Relaxed crystal structures

Nb3Rh7 (C2/m), relaxed in r2SCAN+rVV10:
{"group": "C2/m", "cell": {"a": 14.145, "b": 3.883, "c": 5.475, "beta": 102.99}, "sites": [["Nb", "2a", 0, 0, 0], ["Nb", "4i", 0.1914, 0, 0.6233], ["Rh", "2c", 0, 0, 0.5], ["Rh", "4i", 0.2024, 0, 0.1183], ["Rh", "4i", 0.3985, 0, 0.6887], ["Rh", "4i", 0.4017, 0, 0.1942]]}

Nb3Rh7 (Cmmm), relaxed in r2SCAN+rVV10:
{"group": "Cmmm", "cell": {"a": 19.715, "b": 3.866, "c": 3.834}, "sites": [["Nb", "2a", 0, 0, 0], ["Nb", "4g", 0.1914, 0, 0], ["Rh", "2c", 0.5, 0, 0.5], ["Rh", "4g", 0.4008, 0, 0], ["Rh", "4h", 0.0989, 0, 0.5], ["Rh", "4h", 0.3007, 0, 0.5]]}

Ni5Rh6 (P-1), relaxed in r2SCAN+rVV10:
{"group": "P-1", "cell": {"a": 4.502, "b": 5.785, "c": 5.805, "alpha": 107.36, "beta": 104.7, "gamma": 96.86}, "sites": [["Ni", "1a", 0, 0, 0], ["Ni", "2i", 0.2735, 0.4506, 0.0947], ["Ni", "2i", 0.3638, 0.2786, 0.4506], ["Rh", "2i", 0.0915, 0.8173, 0.3577], ["Rh", "2i", 0.1826, 0.6352, 0.7307], ["Rh", "2i", 0.4563, 0.094, 0.8176]]}

Rh (Fm-3m), no spin, relaxed in r2SCAN+rVV10:
{"group": "Fm-3m", "cell": {"a": 3.788}, "sites": [["Rh", "4a", 0, 0, 0]]}

YCu4Zn2 (I4/mmm), relaxed in r2SCAN+rVV10:
{"group": "I4/mmm", "cell": {"a": 6.365, "c": 4.923}, "sites": [["Y", "2a", 0, 0, 0], ["Cu", "8h", 0.3102, 0.3102, 0], ["Zn", "4d", 0, 0.5, 0.25]]}

YCu4Zn2 (I4/mmm), relaxed in PBEsol:
{"group": "I4/mmm", "cell": {"a": 6.356, "c": 4.909}, "sites": [["Y", "2a", 0, 0, 0], ["Cu", "8h", 0.3094, 0.3094, 0], ["Zn", "4d", 0, 0.5, 0.25]]}

SrPtIn6 (P4/mmm), relaxed in r2SCAN+rVV10:
{"group": "P4/mmm", "cell": {"a": 4.678, "c": 9.301}, "sites": [["Sr", "1a", 0, 0, 0], ["Pt", "1b", 0, 0, 0.5], ["In", "2h", 0.5, 0.5, 0.1475], ["In", "4i", 0, 0.5, 0.3366]]}

SrPtIn6 (P-6m2), relaxed in r2SCAN+rVV10:
{"group": "P-6m2", "cell": {"a": 7.604, "c": 4.384}, "sites": [["Pt", "1a", 0, 0, 0], ["Sr", "1e", "2/3", "1/3", 0], ["In", "3j", 0.2046, 0.7954, 0], ["In", "3k", 0.8599, 0.1401, 0.5]]}
